Relaxed structures from a DFT study of interstitial H in amorphous In-Ga-Zn oxide (In:Ga:Zn = 1:1:4)

They can include metastable forms and reference structures, such as a clean host or a free molecule. Learned potentials proposed many of the starting structures, and made any amorphous part.

A periodic cell (Ga12HIn12O84Zn48, charge -1), relaxed in r2SCAN:
157
Lattice="12.4607 0 0 0 12.4607 0 0 0 12.4607" pbc="T T T"
Zn 3.801 3.159 0.019
O 10.691 6.447 0.034
Zn 11.304 8.269 0.019
O 2.601 9.956 0.035
Zn 5.852 12.065 0.016
Zn 2.353 0.453 0.081
O 7.556 7.803 0.124
Zn 9.417 10.428 0.125
O 7.868 11.625 0.312
Zn 1.203 5.635 0.362
Zn 6.892 2.773 0.524
Zn 7.656 5.852 0.484
In 2.438 8.009 0.46
O 11.485 1.441 0.612
O 3.182 4.923 0.675
O 4.141 0.065 0.784
Ga 4.486 6.122 1.1
In 0.131 3.014 1.239
O 0.583 7.452 1.152
O 5.467 9.89 1.397
Ga 11.848 12.338 1.428
O 8.472 1.966 1.474
O 5.232 2.914 1.467
Zn 3.709 10.763 1.477
O 1.198 11.907 1.517
O 10.53 3.962 1.576
O 10.117 9.234 1.595
O 6.093 5.71 1.749
Ga 10.501 5.847 1.766
Zn 8.435 8.297 1.82
Zn 8.083 0.179 2.067
O 8.776 6.357 2.066
O 3.567 7.361 2.204
Zn 4.665 1.193 2.283
O 0.954 4.633 2.264
Zn 2.775 3.923 2.416
Zn 5.2 8.452 2.713
O 3.014 2.021 2.855
O 6.223 0.249 3.079
In 9.321 3.029 3.093
Zn 0.519 7.661 3.106
O 11.399 11.961 3.14
Zn 5.74 3.903 3.206
O 7.173 8.723 3.234
Ga 1.315 11.013 3.213
Zn 7.223 6.204 3.298
O 3.093 10.5 3.259
Zn 6.727 10.687 3.329
O 11.297 6.46 3.405
O 0.227 9.559 3.409
O 8.648 11.291 3.446
O 0.161 2.382 3.471
In 10.57 10.064 3.498
O 7.641 4.178 3.575
O 3.977 4.728 3.649
Ga 1.792 1.706 4.138
In 12.425 4.695 4.173
Ga 3.498 6.452 4.206
O 1.607 6.525 4.272
O 5.181 7.233 4.265
Zn 11.541 0.959 4.381
O 9.598 1.481 4.542
O 1.423 12.38 4.564
O 10.423 4.066 4.689
Zn 5.9 1.193 4.802
Zn 3.872 11.053 4.911
O 8.111 6.704 4.967
Zn 10.093 7.057 4.99
O 5.774 10.272 5.035
O 5.629 3.053 5.145
Zn 8.658 12.325 5.116
Zn 8.541 4.824 5.251
O 10.518 8.948 5.289
In 6.574 8.296 5.385
O 2.218 2.662 5.634
Zn 3.82 3.737 5.552
H 2.895 8.149 5.649
O 4.428 0.316 5.776
O 3.479 5.661 6.114
O 7.174 0.588 6.301
O 11.95 1.329 6.257
O 0.45 4.851 6.251
Zn 1.605 6.441 6.276
In 10.178 2.578 6.386
Ga 1.377 11.925 6.415
O 2.778 10.758 6.506
Zn 5.891 11.574 6.527
O 8.476 3.67 6.732
O 12.334 10.991 6.718
O 9.364 11.453 6.727
Zn 12.06 9.111 6.769
O 10.062 6.348 6.879
Zn 9.348 9.557 6.861
In 6.5 3.324 7.13
O 6.434 5.46 7.15
O 7.771 8.478 7.115
O 5.049 7.986 7.183
In 0.867 2.773 7.257
Ga 4.788 6.181 7.312
In 3.113 8.928 7.307
Zn 3.81 1.144 7.449
Zn 8.089 6.433 7.449
O 1.042 7.916 7.495
O 4.378 3.106 7.621
Zn 11.533 5.295 7.599
Zn 11.042 12.203 7.569
O 1.828 0.742 7.742
Zn 8.266 0.191 7.945
O 11.404 3.422 7.997
O 9.809 1.336 8.146
O 5.374 10.567 8.052
O 10.683 8.982 8.229
Zn 6.327 8.906 8.391
Zn 10.217 7.216 8.756
O 1.832 3.548 9.014
O 3.997 5.772 8.952
O 4.942 0.781 9.103
Ga 3.596 3.964 9.084
O 7.002 3.12 9.2
Zn 0.883 0.187 9.387
O 11.841 6.288 9.377
Ga 10.593 2.428 9.476
O 8.592 6.349 9.453
O 2.949 8.811 9.462
Ga 5.758 11.623 9.472
O 11.565 11.717 9.477
O 7.562 11.904 9.545
In 0.921 7.717 9.65
Zn 10.963 9.96 9.9
O 12.278 1.746 10.082
Ga 5.737 2.145 10.095
Zn 8.185 4.457 10.07
O 6.529 8.393 10.146
Zn 3.767 7.054 10.33
O 10.053 3.916 10.465
O 4.375 3.283 10.632
Zn 3.194 10.409 10.617
Zn 8.326 7.859 10.715
Zn 1.112 3.041 10.752
O 1.884 11.885 10.867
O 9.643 1.459 11.005
Zn 11.26 5.325 11
O 0.009 9.05 10.992
O 5.11 10.839 11.037
Zn 8.15 0.351 11.14
Zn 11.238 0.373 11.174
O 1.971 6.764 11.202
O 9.713 9.156 11.153
O 6.441 1.343 11.617
O 0.185 4.285 11.926
Zn 0.734 10.608 11.927
In 5.909 8.983 12.001
O 7.852 4.192 12.055
O 4.474 7.396 12.12
Zn 9.611 2.973 12.347
O 1.991 2.325 12.442
O 11.325 11.277 12.449

A periodic cell (Ga12HIn12O84Zn48, charge -1), relaxed in HSE06:
157
Lattice="12.4607 0 0 0 12.4607 0 0 0 12.4607" pbc="T T T"
Zn 3.804 3.167 0.007
O 10.718 6.438 0.044
O 2.592 9.94 0.031
Zn 5.851 12.06 0.005
Zn 2.353 0.45 0.086
O 7.545 7.803 0.113
Zn 9.428 10.445 0.134
O 7.875 11.642 0.316
Zn 1.199 5.63 0.378
In 2.448 7.999 0.441
Zn 6.896 2.77 0.523
Zn 7.646 5.856 0.488
O 11.516 1.435 0.625
O 3.184 4.92 0.683
O 4.143 0.057 0.784
Ga 4.485 6.12 1.095
O 0.61 7.444 1.147
In 0.132 3.015 1.243
O 5.457 9.87 1.365
Ga 11.867 12.332 1.436
O 8.475 1.977 1.486
O 5.235 2.916 1.465
Zn 3.708 10.752 1.467
O 1.208 11.901 1.531
O 10.532 3.96 1.586
O 10.102 9.244 1.607
O 6.09 5.725 1.754
Ga 10.51 5.843 1.768
Zn 8.422 8.3 1.809
O 8.789 6.364 2.049
Zn 8.071 0.186 2.073
O 3.571 7.364 2.172
Zn 4.663 1.192 2.273
O 0.948 4.613 2.282
Zn 2.778 3.916 2.42
Zn 5.19 8.454 2.704
O 3.024 2.022 2.882
O 6.223 0.254 3.088
In 9.323 3.031 3.096
Zn 0.528 7.662 3.093
O 11.391 11.963 3.138
Zn 5.743 3.895 3.209
O 7.157 8.713 3.231
Ga 1.326 11.007 3.218
Zn 7.259 6.194 3.284
O 3.098 10.498 3.256
O 11.302 6.45 3.405
O 0.226 9.564 3.401
Zn 6.748 10.688 3.36
O 0.171 2.375 3.475
In 10.579 10.069 3.492
O 8.655 11.293 3.454
O 7.648 4.177 3.568
O 3.985 4.727 3.645
Ga 1.793 1.699 4.147
In 12.414 4.692 4.173
Ga 3.498 6.433 4.207
O 1.625 6.539 4.26
O 5.133 7.274 4.28
Zn 11.54 0.967 4.378
O 9.602 1.494 4.542
O 1.427 12.372 4.57
O 10.426 4.06 4.686
Zn 5.905 1.186 4.829
Zn 3.877 11.037 4.913
O 8.107 6.698 4.965
Zn 10.089 7.069 4.995
O 5.776 10.26 5.037
Zn 8.673 12.332 5.121
O 5.635 3.051 5.153
Zn 8.545 4.816 5.247
O 10.513 8.959 5.275
In 6.562 8.285 5.37
O 2.212 2.654 5.644
Zn 3.82 3.726 5.551
H 2.831 8.104 5.725
O 4.425 0.304 5.785
O 3.485 5.649 6.108
O 0.453 4.864 6.23
O 7.179 0.556 6.295
O 11.942 1.339 6.258
Zn 1.611 6.46 6.263
In 10.177 2.581 6.388
Ga 1.394 11.912 6.417
O 2.78 10.731 6.503
Zn 5.885 11.559 6.527
O 8.465 3.649 6.715
O 12.353 10.994 6.74
O 9.378 11.458 6.733
Zn 12.05 9.123 6.792
Zn 9.342 9.561 6.849
O 10.059 6.342 6.877
In 6.494 3.359 7.132
O 6.429 5.478 7.146
O 7.752 8.487 7.085
O 5.025 7.989 7.191
In 0.864 2.764 7.252
Ga 4.778 6.186 7.305
In 3.091 8.92 7.333
Zn 3.813 1.139 7.458
Zn 8.082 6.458 7.452
O 1.012 7.911 7.526
O 4.388 3.102 7.622
Zn 11.545 5.293 7.589
Zn 11.048 12.21 7.569
O 1.828 0.729 7.739
Zn 8.277 0.198 7.941
O 11.412 3.421 7.985
O 9.811 1.353 8.146
O 5.381 10.58 8.066
O 10.657 8.986 8.23
Zn 6.314 8.909 8.376
Zn 10.229 7.206 8.745
O 3.995 5.761 8.941
O 1.836 3.528 9.004
O 4.946 0.782 9.108
Ga 3.594 3.957 9.072
O 6.987 3.14 9.193
Zn 0.881 0.184 9.39
O 11.841 6.282 9.378
O 8.589 6.368 9.45
Ga 10.599 2.431 9.474
O 2.937 8.809 9.466
Ga 5.769 11.631 9.478
O 11.561 11.725 9.486
O 7.565 11.929 9.546
In 0.91 7.709 9.658
Zn 10.959 9.964 9.895
O 12.279 1.751 10.078
Ga 5.736 2.152 10.085
Zn 8.184 4.468 10.07
O 6.544 8.439 10.141
Zn 3.748 7.04 10.317
O 10.051 3.917 10.451
O 4.372 3.284 10.62
Zn 3.199 10.411 10.623
Zn 8.321 7.882 10.711
Zn 1.114 3.037 10.755
O 1.881 11.882 10.871
O 9.652 1.468 11.015
Zn 11.267 5.314 11.002
O 0.003 9.044 10.98
O 5.114 10.839 11.031
Zn 8.147 0.372 11.143
Zn 11.246 0.387 11.185
O 1.965 6.764 11.196
O 9.719 9.164 11.167
O 6.434 1.351 11.61
O 0.191 4.278 11.936
Zn 0.732 10.599 11.914
In 5.895 8.966 11.989
O 7.852 4.198 12.054
O 4.479 7.374 12.098
Zn 9.602 2.986 12.345
O 1.999 2.324 12.447
Zn 11.277 8.271 12.457
O 11.339 11.283 12.456

A periodic cell (Ga12HIn12O84Zn48, charge -1), relaxed in r2SCAN:
157
Lattice="12.4607 0 0 0 12.4607 0 0 0 12.4607" pbc="T T T"
O 2.05 2.27 0.005
Zn 3.9 3.028 0.035
Zn 2.312 0.38 0.132
O 11.114 6.494 0.06
O 7.581 7.79 0.069
O 2.714 9.69 0.129
Zn 9.377 10.514 0.136
Zn 5.839 12.076 0.052
Zn 1.522 5.446 0.208
O 7.824 11.696 0.329
Zn 7.644 5.856 0.433
Zn 6.948 2.769 0.524
O 11.463 1.551 0.611
O 3.352 4.809 0.674
O 4.114 0.028 0.816
O 0.069 9.13 0.8
In 1.931 7.935 0.865
Ga 4.566 6.137 1.035
In 0.216 3.031 1.272
O 5.563 9.93 1.437
Zn 3.729 10.669 1.439
Ga 11.775 12.398 1.375
O 8.534 1.977 1.483
O 5.304 2.857 1.509
O 1.127 11.969 1.541
O 10.633 4.013 1.607
Ga 10.643 5.893 1.727
O 9.908 9.414 1.68
H 12.324 9.421 1.711
O 6.15 5.683 1.802
Zn 8.38 8.315 1.783
O 8.905 6.387 1.936
Zn 8.051 0.215 2.101
O 3.675 7.263 2.227
Zn 4.656 1.154 2.305
O 1.063 4.663 2.288
Zn 2.885 3.925 2.438
Zn 5.151 8.466 2.72
O 3.048 2.034 2.91
O 6.201 0.252 3.119
In 9.394 3.046 3.084
O 11.295 12.043 3.091
Zn 5.804 3.896 3.212
Zn 7.431 6.152 3.197
O 7.112 8.629 3.231
O 3.077 10.51 3.226
Ga 1.322 11.07 3.195
Zn 0.542 7.744 3.322
Zn 6.7 10.657 3.276
O 11.397 6.504 3.403
O 0.157 9.642 3.391
O 0.196 2.425 3.522
In 10.439 10.178 3.545
O 8.558 11.344 3.518
O 7.711 4.168 3.586
O 4.047 4.741 3.717
Ga 3.525 6.471 4.136
Ga 1.822 1.722 4.184
In 12.45 4.669 4.165
Zn 11.547 0.973 4.38
O 1.69 6.679 4.402
O 4.832 7.68 4.495
O 9.592 1.515 4.575
O 1.391 12.4 4.559
O 10.45 4.096 4.698
Zn 5.83 1.178 4.832
Zn 3.976 10.962 4.84
O 8.122 6.698 4.918
Zn 10.112 7.075 4.983
O 5.878 10.323 5.082
O 5.651 3.048 5.159
Zn 8.571 12.403 5.156
Zn 8.579 4.835 5.263
In 6.597 8.281 5.336
O 10.513 8.959 5.262
Zn 3.844 3.767 5.586
O 2.28 2.61 5.715
O 4.367 0.244 5.799
O 0.48 4.817 6.234
O 3.487 5.684 6.151
O 2.663 10.456 6.208
O 11.939 1.332 6.264
O 7.117 0.65 6.381
In 10.167 2.602 6.393
Zn 1.647 6.378 6.37
Ga 1.428 11.825 6.365
Zn 5.881 11.598 6.58
O 12.333 10.977 6.662
O 9.325 11.462 6.72
O 8.496 3.746 6.785
Zn 12.129 9.102 6.762
Zn 9.341 9.556 6.814
O 10.053 6.329 6.852
In 6.521 3.333 7.137
O 7.747 8.46 7.083
O 6.397 5.492 7.184
In 0.866 2.709 7.28
O 4.944 7.996 7.275
Ga 4.739 6.186 7.397
O 1.267 7.994 7.427
Zn 3.804 1.168 7.452
Zn 11.533 5.271 7.543
Zn 8.083 6.405 7.472
Zn 11.04 12.236 7.47
O 4.404 3.111 7.634
In 3.289 9.185 7.614
O 1.869 0.576 7.739
Zn 8.264 0.202 7.986
O 11.418 3.419 7.995
O 9.78 1.371 8.128
O 10.68 8.928 8.129
O 5.192 10.559 8.068
Zn 6.335 8.925 8.346
Zn 10.248 7.18 8.739
O 1.856 3.432 9.018
O 3.902 5.764 9.013
O 4.941 0.77 9.093
Ga 3.597 3.938 9.103
O 7.03 3.124 9.206
O 11.9 6.26 9.303
Zn 0.881 0.075 9.388
O 11.511 11.749 9.356
Ga 10.599 2.436 9.466
O 8.61 6.356 9.461
Ga 5.696 11.591 9.511
O 7.502 11.885 9.538
In 0.977 7.697 9.589
O 2.977 8.792 9.617
Zn 10.912 9.999 9.736
O 12.288 1.696 10.037
Ga 5.756 2.135 10.074
Zn 8.243 4.429 10.1
O 6.658 8.705 10.128
O 10.132 3.929 10.499
Zn 3.691 7.004 10.476
O 4.387 3.249 10.631
Zn 8.314 7.904 10.662
O 12.425 9.111 10.651
Zn 1.165 2.893 10.765
Zn 3.16 10.336 10.819
O 9.613 1.467 10.955
Zn 11.416 5.296 10.979
O 1.8 11.786 10.953
Zn 8.115 0.36 11.128
Zn 11.194 0.352 11.069
O 9.682 9.244 11.102
O 5.067 10.858 11.09
O 1.89 6.841 11.311
O 6.424 1.358 11.621
O 0.301 4.216 11.899
Zn 0.64 10.485 11.926
O 4.751 7.218 12.02
In 5.887 8.974 12.01
O 7.908 4.182 12.063
Zn 11.112 8.355 12.142
Zn 9.722 2.908 12.376
O 11.202 11.395 12.385

A periodic cell (Ga12HIn12O84Zn48, charge -1), relaxed in HSE06:
157
Lattice="12.4607 0 0 0 12.4607 0 0 0 12.4607" pbc="T T T"
O 2.031 2.275 0.01
Zn 3.875 3.052 0.024
Zn 5.834 12.062 0.031
O 11.031 6.503 0.082
O 7.576 7.776 0.071
O 2.72 9.682 0.121
Zn 9.372 10.529 0.129
Zn 2.316 0.382 0.155
Zn 1.508 5.487 0.23
O 7.827 11.724 0.321
Zn 6.923 2.772 0.517
Zn 7.65 5.84 0.484
O 11.446 1.57 0.637
O 3.319 4.815 0.698
In 1.915 7.95 0.844
O 0.064 9.174 0.78
O 4.116 12.446 0.822
Ga 4.538 6.138 1.038
In 0.186 3.051 1.271
O 5.582 9.877 1.4
Ga 11.769 12.41 1.376
O 8.506 1.994 1.498
O 5.276 2.838 1.5
Zn 3.757 10.61 1.454
O 1.111 11.983 1.539
O 10.611 4.023 1.655
O 9.909 9.416 1.661
H 12.353 9.429 1.708
O 6.13 5.657 1.764
Ga 10.606 5.902 1.762
Zn 8.403 8.289 1.778
O 8.865 6.372 2.019
Zn 8.043 0.22 2.098
Zn 4.637 1.132 2.295
O 3.776 7.306 2.271
Zn 2.847 3.886 2.437
O 1.031 4.626 2.355
Zn 5.351 8.358 2.674
O 3.024 1.997 2.921
O 6.192 0.256 3.138
In 9.332 3.059 3.095
O 11.308 12.023 3.09
Zn 5.762 3.88 3.209
O 3.045 10.535 3.217
Ga 1.289 11.066 3.181
Zn 7.303 6.162 3.277
Zn 0.622 7.693 3.268
O 7.217 8.74 3.256
Zn 6.706 10.7 3.315
O 11.437 6.482 3.415
O 0.153 9.618 3.35
O 0.169 2.394 3.532
In 10.454 10.158 3.515
O 8.586 11.36 3.511
O 7.659 4.172 3.604
O 4.001 4.682 3.711
Ga 3.649 6.458 4.112
Ga 1.797 1.704 4.191
In 12.362 4.577 4.156
O 5.336 7.151 4.344
Zn 11.514 0.961 4.383
O 1.914 6.967 4.447
O 9.578 1.524 4.574
O 1.379 12.385 4.569
O 10.399 4.076 4.706
Zn 3.908 11 4.831
Zn 5.846 1.178 4.875
O 8.196 6.716 4.935
Zn 10.152 7.082 4.989
O 5.781 10.246 5.049
O 5.644 3.042 5.202
O 10.522 8.98 5.249
Zn 8.604 12.384 5.159
Zn 8.553 4.843 5.269
In 6.678 8.301 5.332
Zn 3.823 3.752 5.584
O 2.24 2.61 5.715
O 4.358 0.242 5.808
O 3.518 5.67 6.139
O 0.475 4.88 6.155
O 2.66 10.479 6.249
O 11.916 1.329 6.27
Zn 1.683 6.407 6.297
O 7.115 0.536 6.351
In 10.144 2.598 6.397
Ga 1.419 11.836 6.377
Zn 5.84 11.534 6.548
O 12.348 10.978 6.704
O 9.357 11.468 6.735
O 8.467 3.723 6.768
Zn 12.148 9.107 6.772
Zn 9.376 9.563 6.818
O 10.084 6.335 6.867
O 7.751 8.501 7.095
In 6.494 3.408 7.161
O 6.42 5.537 7.227
O 4.907 8.021 7.178
In 0.86 2.68 7.289
Ga 4.751 6.209 7.369
O 1.276 7.988 7.444
Zn 3.805 1.166 7.463
Zn 11.576 5.278 7.535
Zn 8.116 6.445 7.477
Zn 11.047 12.246 7.487
O 4.394 3.113 7.649
In 3.259 9.177 7.618
O 1.853 0.593 7.745
Zn 8.266 0.2 7.968
O 11.431 3.42 7.96
O 9.766 1.398 8.136
O 10.698 8.93 8.134
O 5.185 10.554 8.08
Zn 6.293 8.912 8.332
Zn 10.28 7.175 8.741
O 1.841 3.45 9.009
O 3.919 5.779 8.985
O 4.935 0.773 9.098
Ga 3.579 3.964 9.09
O 6.999 3.154 9.213
O 11.918 6.255 9.309
Zn 0.875 0.086 9.408
O 11.505 11.765 9.375
Ga 10.599 2.457 9.459
O 8.631 6.376 9.464
Ga 5.699 11.601 9.503
O 7.497 11.902 9.53
In 0.974 7.702 9.587
O 2.977 8.807 9.607
Zn 10.919 10.002 9.741
O 12.279 1.721 10.036
Ga 5.729 2.153 10.066
Zn 8.239 4.449 10.108
O 6.616 8.641 10.111
O 10.134 3.947 10.476
Zn 3.683 7 10.463
O 4.36 3.265 10.619
O 12.425 9.108 10.644
Zn 8.303 7.913 10.665
Zn 1.148 2.925 10.773
Zn 3.168 10.344 10.825
O 9.601 1.494 10.955
Zn 11.402 5.318 10.999
O 1.804 11.794 10.957
Zn 8.095 0.392 11.116
Zn 11.175 0.382 11.07
O 9.676 9.251 11.101
O 5.085 10.844 11.071
O 1.885 6.822 11.256
O 6.398 1.369 11.606
O 0.29 4.242 11.93
Zn 0.627 10.503 11.911
O 4.732 7.201 12.016
In 5.875 8.938 11.988
O 7.925 4.176 12.074
Zn 11.104 8.371 12.169
Zn 9.69 2.92 12.382
O 11.187 11.43 12.382
